Relaxed structures from a DFT study of an O vacancy holding one H in amorphous InGaZnO4 of low density (5.53 g/cm³)

They can include metastable forms and reference structures, such as a clean host or a free molecule. Learned potentials proposed many of the starting structures, and made any amorphous part.

A periodic cell (Ga24HIn24O95Zn24, charge +1), relaxed in r2SCAN:
168
Lattice="13.1285 0 0 0 13.1285 0 0 0 13.1285" pbc="T T T"
Ga 11.71 0.356 0.063
O 2.844 2.323 0.081
Zn 6.17 3.535 0.064
O 11.762 7.117 0.111
O 7.741 0.074 0.182
Zn 1.592 0.71 0.294
O 1.312 7.516 0.253
In 5.472 9.841 0.348
Zn 0.176 10.755 0.285
O 11.432 11.658 0.464
O 0.398 4.13 0.662
In 9.956 6.343 0.729
O 6.235 8.032 0.712
Ga 6.051 0.327 0.759
O 3.491 9.555 0.837
O 13.03 1.224 1.027
O 5.83 5.214 1.043
O 2.762 5.314 0.957
O 5.247 11.799 1.028
Zn 9.246 2.79 1.313
O 10.548 4.409 1.295
Zn 0.765 5.967 1.494
Zn 10.409 10.102 1.45
O 8.571 10.677 1.48
Zn 12.135 8.443 1.639
Ga 2.122 8.552 1.563
In 3.233 11.543 1.587
Zn 3.979 1.94 1.8
O 0.716 9.778 1.899
O 2.734 0.394 2.028
Ga 4.255 5.181 2.049
Zn 0.339 2.65 2.196
O 5.764 1.172 2.361
O 8.866 6.83 2.364
In 6.731 7.044 2.475
O 12.683 6.855 2.672
O 4.02 3.551 2.87
O 9.613 2.567 3.122
O 2.223 7.609 3.126
O 4.746 6.535 3.198
In 7.711 10.796 3.328
O 12.739 3.876 3.427
Zn 10.841 4.113 3.35
H 10.99 8.527 3.48
O 3.001 10.807 3.511
O 7.059 8.852 3.583
Zn 1.803 0.274 3.721
Zn 1.087 10.331 3.828
Ga 5.935 0.289 3.947
O 1.613 2.169 3.905
O 5.816 11.553 3.864
Ga 3.599 7.504 4.296
O 7.71 0.31 4.424
O 7.226 6.22 4.405
In 9.279 6.768 4.406
Ga 12.939 7.349 4.388
O 11.021 8.107 4.374
Ga 8.777 1.834 4.537
O 0.803 12.104 4.595
Ga 4.364 10.706 4.707
O 9.26 10.94 4.665
In 3.7 2.999 4.833
O 4.508 0.988 4.876
Ga 0.499 3.292 4.896
O 10.362 5.126 4.936
O 0.579 8.877 4.976
O 4.565 8.89 5.1
Ga 6.938 4.741 5.346
O 7.825 3.1 5.484
Zn 10.102 9.494 5.519
In 6.651 8.572 5.586
O 5.194 4.331 5.684
O 9.864 1.029 5.798
O 1.99 3.951 5.85
O 13.126 6.099 5.77
Zn 8.993 12.448 5.774
O 3.124 6.695 5.951
O 8.726 8.086 6.01
O 12.456 3.166 6.282
O 4.272 11.591 6.317
Ga 1.672 5.68 6.449
Ga 0.999 12.336 6.421
Ga 4.092 0.404 6.63
O 2.223 0.549 6.693
Zn 0.244 9.43 6.732
O 6.939 10.454 6.662
In 11.394 5 6.762
O 11.396 9.856 6.856
In 11.399 1.559 7.036
O 3.956 2.401 7.05
O 7.736 5.167 7.001
O 12.476 12.895 7.012
Ga 8.254 3.412 7.341
O 1.435 10.803 7.319
Ga 5.17 3.732 7.447
O 6.258 7.643 7.423
Zn 2.089 2.344 7.485
O 10.036 3.358 7.679
In 4.334 7.045 7.697
Ga 5.608 11.376 7.702
O 10.566 6.693 7.843
Zn 11.296 11.644 7.786
O 9.293 11.904 7.76
In 8.292 6.96 7.854
O 5.347 0.09 7.983
Ga 8.228 10.356 7.986
O 6.67 2.914 8.14
O 1.52 5.7 8.298
O 4.523 5.106 8.481
Zn 2.869 10.208 8.471
O 0.132 8.592 8.577
In 11.109 8.672 8.563
O 2.949 8.183 8.695
O 8.949 8.878 8.81
O 1.012 2.56 8.927
O 11.953 4.779 8.968
O 4.702 10.368 8.956
O 11.441 1.226 9.104
Ga 1.378 7.364 9.109
O 7.101 11.153 9.233
Zn 5.882 1.537 9.255
O 11.578 10.655 9.45
Zn 8.512 12.627 9.469
Ga 10.712 5.967 9.74
In 10.804 3.072 9.763
O 8.811 6.098 9.755
In 0.727 4.39 9.852
Zn 0.308 10.209 9.872
Zn 5.982 9.473 10.031
O 2.001 10.922 10.123
In 0.141 1.15 10.223
O 4.433 2.517 10.251
O 8.853 2.767 10.321
O 7.101 0.543 10.378
In 4.357 4.614 10.499
O 11.077 7.642 10.501
O 6.752 7.953 10.744
Zn 5.881 12.174 10.7
O 0.768 6.839 10.794
In 8.813 8.049 11.016
O 12.644 3.009 11.107
O 9.413 12.476 11.211
O 1.96 0.788 11.275
O 2.289 4.515 11.272
In 8.372 4.583 11.3
O 10.564 4.776 11.336
Ga 2.498 12.109 11.343
O 4.179 6.528 11.403
In 11.102 11.152 11.411
O 4.232 12.773 11.449
O 6.261 4.659 11.456
O 12.419 12.904 11.547
Ga 3.845 1.514 11.672
In 8.554 1.335 11.83
Ga 12.582 7.815 11.767
O 12.803 9.672 11.785
O 6.407 10.61 11.804
O 9.561 9.737 11.998
Zn 2.459 6.708 12.098
In 6.086 6.633 12.31
O 8.413 6.455 12.465
In 8.257 11.276 12.632
In 11.683 3.639 12.832
O 5.313 1.772 12.943
O 10.483 1.751 13.012
O 8.065 3.132 13.007
Ga 2.077 3.958 13.019
O 1.82 11.833 13.09

A periodic cell (Ga24HIn24O95Zn24, charge +1), relaxed in HSE06:
168
Lattice="13.1285 0 0 0 13.1285 0 0 0 13.1285" pbc="T T T"
Ga 11.711 0.373 0.061
O 2.819 2.337 0.069
Zn 6.173 3.543 0.061
O 11.741 7.147 0.097
O 7.729 0.068 0.161
Zn 1.595 0.707 0.296
O 1.347 7.504 0.276
Zn 0.171 10.768 0.282
In 5.476 9.842 0.353
O 11.42 11.677 0.444
O 0.374 4.124 0.652
In 9.943 6.384 0.725
O 6.213 8.029 0.72
Ga 6.061 0.318 0.788
O 3.503 9.576 0.819
O 5.805 5.227 1.03
O 2.746 5.265 1.033
O 5.252 11.79 1.04
O 13.036 1.179 1.059
Zn 9.251 2.812 1.315
O 10.524 4.447 1.284
Zn 0.831 5.966 1.534
Zn 10.439 10.139 1.519
O 8.571 10.677 1.488
Zn 12.18 8.439 1.644
Ga 2.149 8.566 1.555
In 3.237 11.548 1.573
Zn 4.006 1.933 1.795
O 0.751 9.796 1.885
O 2.747 0.391 2.016
Ga 4.268 5.168 2.087
Zn 0.328 2.646 2.177
O 8.918 7.067 2.314
O 5.79 1.14 2.392
In 6.743 7.018 2.454
O 12.728 6.855 2.685
O 4.062 3.527 2.89
O 9.606 2.566 3.127
O 2.282 7.653 3.122
O 4.776 6.512 3.247
In 7.697 10.703 3.318
O 12.744 3.837 3.436
Zn 10.853 4.086 3.358
H 10.974 8.489 3.488
O 3.01 10.85 3.507
O 7.004 8.78 3.637
Zn 1.799 0.268 3.702
Zn 1.095 10.328 3.824
O 1.641 2.159 3.934
O 5.846 11.525 3.886
Ga 5.968 0.265 3.973
O 7.402 5.804 4.046
In 9.262 6.71 4.343
Ga 3.625 7.508 4.31
O 7.736 0.288 4.444
Ga 12.908 7.343 4.406
O 11.006 8.062 4.371
Ga 8.812 1.796 4.544
O 0.807 12.106 4.599
Ga 4.355 10.727 4.711
O 9.206 10.867 4.683
In 3.704 2.979 4.839
O 4.551 0.989 4.902
Ga 0.513 3.276 4.903
O 10.406 5.135 4.926
O 0.546 8.879 4.968
O 4.548 8.917 5.127
Ga 6.95 4.628 5.269
O 7.822 2.997 5.528
Zn 10.073 9.419 5.516
In 6.62 8.666 5.649
O 5.206 4.31 5.674
O 9.94 0.974 5.752
O 1.997 3.956 5.846
O 0.001 6.099 5.782
Zn 9 12.417 5.756
O 8.661 7.996 5.939
O 3.127 6.697 5.961
O 12.464 3.159 6.286
O 4.296 11.611 6.32
Ga 1.675 5.677 6.449
Ga 1.007 12.338 6.422
Ga 4.104 0.414 6.641
O 2.236 0.542 6.713
Zn 0.22 9.447 6.722
O 6.942 10.478 6.714
In 11.396 4.995 6.755
O 7.751 5.168 6.896
O 11.354 9.841 6.855
In 11.415 1.548 7.023
O 12.487 12.886 7.025
O 3.963 2.414 7.059
Ga 8.246 3.427 7.338
O 1.441 10.796 7.298
Ga 5.167 3.757 7.442
O 6.242 7.609 7.398
Zn 2.098 2.332 7.501
O 10.026 3.359 7.673
In 4.319 7.049 7.705
Ga 5.596 11.399 7.734
O 10.556 6.692 7.831
In 8.286 6.935 7.809
Zn 11.29 11.636 7.779
O 9.286 11.921 7.776
O 5.339 0.106 8.01
Ga 8.23 10.388 8.035
O 6.667 2.978 8.174
O 1.499 5.706 8.298
O 4.51 5.118 8.487
Zn 2.858 10.199 8.481
O 0.11 8.6 8.568
In 11.093 8.674 8.562
O 2.932 8.17 8.697
O 8.93 8.863 8.768
O 4.703 10.345 8.941
O 1.046 2.57 8.961
O 11.945 4.788 8.961
O 11.47 1.265 9.084
Ga 1.35 7.371 9.093
Zn 5.88 1.574 9.264
O 7.096 11.177 9.266
O 11.562 10.654 9.452
Zn 8.504 12.657 9.488
In 10.801 3.084 9.744
Ga 10.686 5.969 9.714
O 8.785 6.093 9.722
In 0.718 4.393 9.846
Zn 0.294 10.21 9.877
Zn 5.982 9.513 10.068
O 1.987 10.938 10.118
In 0.135 1.181 10.241
O 4.436 2.544 10.299
O 8.876 2.772 10.345
O 7.103 0.584 10.392
In 4.353 4.632 10.505
O 11.045 7.642 10.479
O 0.748 6.888 10.788
O 6.738 7.976 10.772
Zn 5.901 12.224 10.763
In 8.792 8.044 10.994
O 12.623 3.037 11.102
O 9.412 12.498 11.226
O 1.948 0.79 11.271
O 2.263 4.557 11.283
In 8.365 4.588 11.291
O 10.548 4.793 11.311
Ga 2.492 12.122 11.335
O 4.175 6.521 11.418
In 11.091 11.168 11.406
O 6.263 4.676 11.455
O 4.219 12.796 11.453
O 12.397 12.931 11.536
Ga 3.831 1.527 11.697
Ga 12.534 7.833 11.745
In 8.568 1.346 11.846
O 12.779 9.682 11.78
O 6.408 10.635 11.832
O 9.528 9.756 11.922
Zn 2.429 6.727 12.052
In 6.077 6.64 12.312
O 8.418 6.457 12.444
In 8.274 11.273 12.643
In 11.659 3.689 12.815
O 5.28 1.772 13.011
O 10.498 1.781 13.023
O 8.061 3.132 13.003
Ga 2.06 3.972 13.024
O 1.827 11.835 13.079

A periodic cell (Ga24HIn24O95Zn24, charge +1), relaxed in r2SCAN:
168
Lattice="13.1285 0 0 0 13.1285 0 0 0 13.1285" pbc="T T T"
Ga 11.704 0.339 0.03
O 2.879 2.335 0.108
Zn 6.169 3.579 0.075
O 1.744 11.856 0.052
O 7.771 0.117 0.248
O 1.298 7.533 0.247
Zn 1.564 0.756 0.337
O 11.574 7.559 0.31
Zn 0.075 10.773 0.397
O 11.423 11.689 0.446
In 10.074 6.148 0.512
In 5.594 9.962 0.544
O 6.43 8.075 0.703
Ga 6.055 0.388 0.787
O 0.47 4.135 0.774
O 12.97 1.402 0.903
Zn 8.544 8.731 0.858
O 3.544 9.591 0.856
O 2.862 5.326 0.967
O 5.123 11.945 0.977
O 5.849 5.284 1.064
Zn 9.227 2.76 1.351
O 10.578 4.343 1.384
O 7.698 10.449 1.363
Ga 2.119 8.634 1.544
In 3.185 11.574 1.63
Zn 1.131 6.003 1.732
Zn 3.982 1.95 1.827
O 0.55 9.648 1.938
O 9.021 7.272 2.022
Zn 12.194 8.227 2.043
O 2.705 0.442 2.069
Ga 4.302 5.197 2.124
Zn 0.396 2.644 2.276
O 5.771 1.202 2.411
In 6.744 6.912 2.465
O 12.87 6.565 2.84
O 4.042 3.559 2.891
O 2.394 7.484 2.942
O 9.561 2.53 3.159
O 4.843 6.459 3.368
In 7.643 10.718 3.434
Zn 10.771 4.111 3.453
O 2.874 10.658 3.468
O 12.613 3.627 3.574
O 7.127 8.684 3.64
O 5.7 11.485 3.825
Zn 2.071 0.353 3.897
O 7.717 5.725 3.867
Zn 0.813 10.424 3.922
H 12.191 10.86 3.913
Ga 5.868 0.227 3.953
O 1.704 2.237 3.995
O 11.195 8.219 3.972
In 9.415 7.066 4.244
Ga 3.582 7.494 4.318
O 7.648 0.196 4.449
Ga 8.752 1.71 4.538
Ga 12.83 7.309 4.508
O 9.269 10.848 4.631
Ga 4.216 10.687 4.71
O 4.377 0.92 4.842
Zn 11.052 10.06 4.767
O 1.133 12.182 4.799
In 3.716 3.059 4.868
O 10.427 5.338 4.899
Ga 0.507 3.263 5.013
O 0.757 8.738 5.014
O 4.546 8.891 5.102
Ga 7.098 4.678 5.169
O 7.84 2.981 5.509
O 5.326 4.353 5.598
In 6.625 8.6 5.656
O 9.882 0.922 5.772
Zn 9.013 12.335 5.775
O 1.997 3.985 5.937
O 13.084 6.105 5.925
O 3.105 6.703 5.988
O 8.598 7.918 5.973
O 4.254 11.59 6.323
O 12.463 3.177 6.407
Ga 1.65 5.705 6.535
O 6.943 10.487 6.635
Ga 1.082 12.379 6.61
Ga 4.108 0.416 6.663
Zn 0.357 9.404 6.73
O 11.485 9.861 6.723
In 11.347 5.013 6.761
O 7.705 5.132 6.901
O 2.293 0.57 7.021
In 11.386 1.526 7.02
O 4.054 2.466 7.006
O 12.496 12.884 7.051
Ga 8.253 3.396 7.322
Ga 5.29 3.819 7.382
O 6.227 7.654 7.482
O 1.406 10.809 7.498
Zn 2.242 2.438 7.642
O 10.03 3.358 7.671
In 4.303 7.069 7.748
Ga 5.615 11.383 7.696
In 8.312 6.893 7.793
Zn 11.323 11.581 7.755
O 9.315 11.868 7.754
O 5.426 0.11 7.949
O 10.575 6.675 7.891
Ga 8.254 10.321 7.941
O 6.702 2.959 8.203
O 1.54 5.726 8.393
In 11.109 8.663 8.436
O 4.542 5.109 8.463
O 0.114 8.589 8.59
Zn 2.871 10.228 8.614
O 2.938 8.204 8.785
O 8.959 8.839 8.773
O 1.073 2.625 9.017
O 4.706 10.475 9.027
O 11.455 1.241 9.09
O 11.913 4.792 9.09
Ga 1.35 7.392 9.187
O 7.138 11.107 9.216
Zn 5.893 1.553 9.265
O 11.494 10.604 9.469
Zn 8.504 12.578 9.462
In 10.827 3.068 9.752
O 8.835 6.032 9.75
Ga 10.74 6.014 9.849
In 0.704 4.436 9.94
Zn 0.258 10.235 9.853
Zn 5.984 9.515 10.076
In 0.152 1.169 10.222
O 1.96 10.887 10.249
O 4.421 2.515 10.254
O 7.116 0.526 10.392
O 8.915 2.814 10.385
In 4.356 4.615 10.485
O 11.052 7.703 10.562
O 6.739 7.947 10.694
Zn 5.812 12.167 10.675
O 0.698 6.853 10.861
In 8.804 8.03 10.907
O 12.59 3.016 11.134
O 9.4 12.388 11.215
O 1.925 0.804 11.347
O 2.294 4.548 11.326
In 8.374 4.606 11.339
O 4.168 6.538 11.39
Ga 2.446 12.117 11.429
O 4.184 12.801 11.43
O 6.251 4.681 11.473
In 11.107 11.115 11.482
O 12.385 12.92 11.489
Ga 3.839 1.524 11.691
O 10.595 4.959 11.652
In 8.552 1.351 11.848
O 12.785 9.73 11.824
O 6.34 10.639 11.82
Ga 12.614 7.886 11.944
Zn 2.45 6.717 12.1
In 6.066 6.684 12.281
O 9.317 9.569 12.286
O 8.369 6.51 12.457
In 8.188 11.347 12.611
O 5.347 1.813 12.937
O 10.433 1.708 13.017
O 8.064 3.162 13.036
In 11.774 3.49 12.972
Ga 2.102 3.968 13.067

A periodic cell (Ga24HIn24O95Zn24, charge +1), relaxed in HSE06:
168
Lattice="13.1285 0 0 0 13.1285 0 0 0 13.1285" pbc="T T T"
Ga 11.657 0.314 0.014
O 1.769 11.872 0.036
O 2.896 2.295 0.116
Zn 6.163 3.577 0.071
O 11.608 7.447 0.135
O 7.789 0.123 0.212
Zn 1.563 0.748 0.343
Zn 0.063 10.787 0.355
O 11.351 11.656 0.35
In 10.014 6.195 0.516
O 1.453 7.548 0.537
In 5.65 10.01 0.53
O 0.317 3.89 0.569
Ga 6.069 0.431 0.736
O 6.387 8.07 0.725
O 3.636 9.652 0.817
Zn 8.493 8.717 0.862
O 5.125 12.002 0.893
O 12.961 1.04 1.071
O 2.782 5.115 1.147
O 5.8 5.242 1.097
Zn 9.244 2.805 1.329
O 10.579 4.383 1.32
O 7.695 10.466 1.36
Zn 12.72 8.046 1.571
In 3.22 11.633 1.584
Ga 2.305 8.772 1.699
Zn 3.918 1.919 1.946
O 0.651 9.723 1.906
Zn 13.072 2.611 2.041
O 8.975 7.258 2.016
Zn 1.418 6.098 2.075
O 2.649 0.438 2.154
Ga 4.315 5.069 2.216
O 5.759 1.209 2.362
In 6.7 6.92 2.485
O 12.914 6.611 2.857
O 4.045 3.474 3.033
O 9.623 2.545 3.125
O 2.482 7.563 3.063
Zn 10.842 4.112 3.433
O 4.839 6.389 3.418
O 2.925 10.611 3.358
In 7.648 10.702 3.43
O 12.682 3.498 3.563
O 7.129 8.684 3.641
O 5.738 11.532 3.775
Zn 1.979 0.284 3.941
Ga 5.93 0.278 3.939
O 7.674 5.721 3.864
Zn 0.777 10.444 3.931
H 12.192 10.942 3.907
O 11.072 8.19 4.196
In 9.37 7.033 4.262
O 7.705 0.259 4.413
Ga 3.66 7.464 4.428
Ga 8.812 1.756 4.518
Ga 12.716 7.401 4.503
Ga 4.244 10.704 4.633
O 9.272 10.909 4.584
O 1.832 1.988 4.686
Zn 11.031 10.062 4.723
O 4.534 0.971 4.923
O 10.422 5.309 4.856
In 3.657 3.058 5.037
Ga 0.602 3.281 5.031
O 0.715 8.783 4.994
O 4.612 8.926 5.048
O 1.383 12.024 5
Ga 7.039 4.68 5.162
O 2 4.423 5.448
O 7.838 2.998 5.468
O 9.962 0.961 5.729
O 5.296 4.369 5.665
In 6.621 8.619 5.667
Zn 9.027 12.391 5.738
O 13.006 6.282 5.992
O 8.544 7.896 5.975
O 3.107 6.877 6.127
O 4.308 11.563 6.261
O 12.493 3.277 6.381
Ga 1.601 5.844 6.488
Ga 4.179 0.359 6.641
O 6.973 10.489 6.618
In 11.35 5.069 6.711
Zn 0.333 9.406 6.717
O 11.472 9.915 6.706
Ga 1.215 12.368 6.779
In 11.513 1.555 6.919
O 7.673 5.143 6.875
O 12.598 12.913 7.032
O 4.049 2.503 7.13
Ga 8.246 3.421 7.265
Ga 5.288 3.864 7.444
O 2.532 0.32 7.475
O 6.199 7.662 7.486
O 10.018 3.397 7.598
O 1.308 10.758 7.696
Ga 5.629 11.351 7.664
Zn 11.335 11.642 7.693
O 9.315 11.897 7.72
In 8.245 6.9 7.778
O 5.521 0.079 7.908
O 10.498 6.675 7.86
In 4.303 7.104 7.866
Ga 8.265 10.351 7.928
O 6.729 2.998 8.216
In 11.053 8.677 8.34
O 1.499 5.715 8.371
Zn 2.805 2.002 8.515
O 4.561 5.145 8.555
O 0.044 8.517 8.555
Zn 2.883 10.168 8.719
O 8.925 8.854 8.758
O 2.908 8.157 8.919
O 4.734 10.377 8.932
O 11.43 1.232 8.98
O 1.09 2.52 8.971
O 11.887 4.816 9.044
Zn 5.957 1.532 9.185
Ga 1.293 7.365 9.201
O 7.143 11.12 9.208
O 11.496 10.628 9.396
Zn 8.511 12.586 9.442
In 10.774 3.055 9.592
Zn 0.286 10.302 9.623
O 8.749 6.05 9.719
In 0.689 4.339 9.817
Ga 10.655 6.007 9.752
O 4.239 2.459 10.116
Zn 6.008 9.565 10.095
In 0.085 1.163 10.186
O 1.957 10.806 10.336
O 7.143 0.565 10.379
O 8.933 2.84 10.396
O 10.945 7.72 10.435
In 4.263 4.626 10.537
O 6.645 7.939 10.726
Zn 5.872 12.223 10.742
O 0.682 6.964 10.92
In 8.704 8.015 10.883
O 12.481 3.011 10.986
O 9.409 12.383 11.191
O 1.898 0.801 11.307
O 2.209 4.478 11.31
In 8.308 4.62 11.298
O 4.168 12.806 11.349
In 11.15 11.165 11.379
Ga 2.432 12.121 11.408
O 6.177 4.673 11.466
O 4.07 6.48 11.543
O 12.361 12.95 11.462
O 10.512 5.039 11.566
Ga 3.825 1.506 11.684
Ga 12.375 7.949 11.675
In 8.56 1.374 11.839
O 12.716 9.747 11.784
O 6.407 10.678 11.822
Zn 2.329 6.831 12.152
In 5.998 6.677 12.317
O 9.244 9.491 12.284
O 8.308 6.481 12.439
In 8.277 11.344 12.633
In 11.612 3.626 12.738
O 5.393 1.81 12.8
O 10.459 1.746 12.989
O 8.063 3.177 13.014
Ga 2.021 3.913 13.072
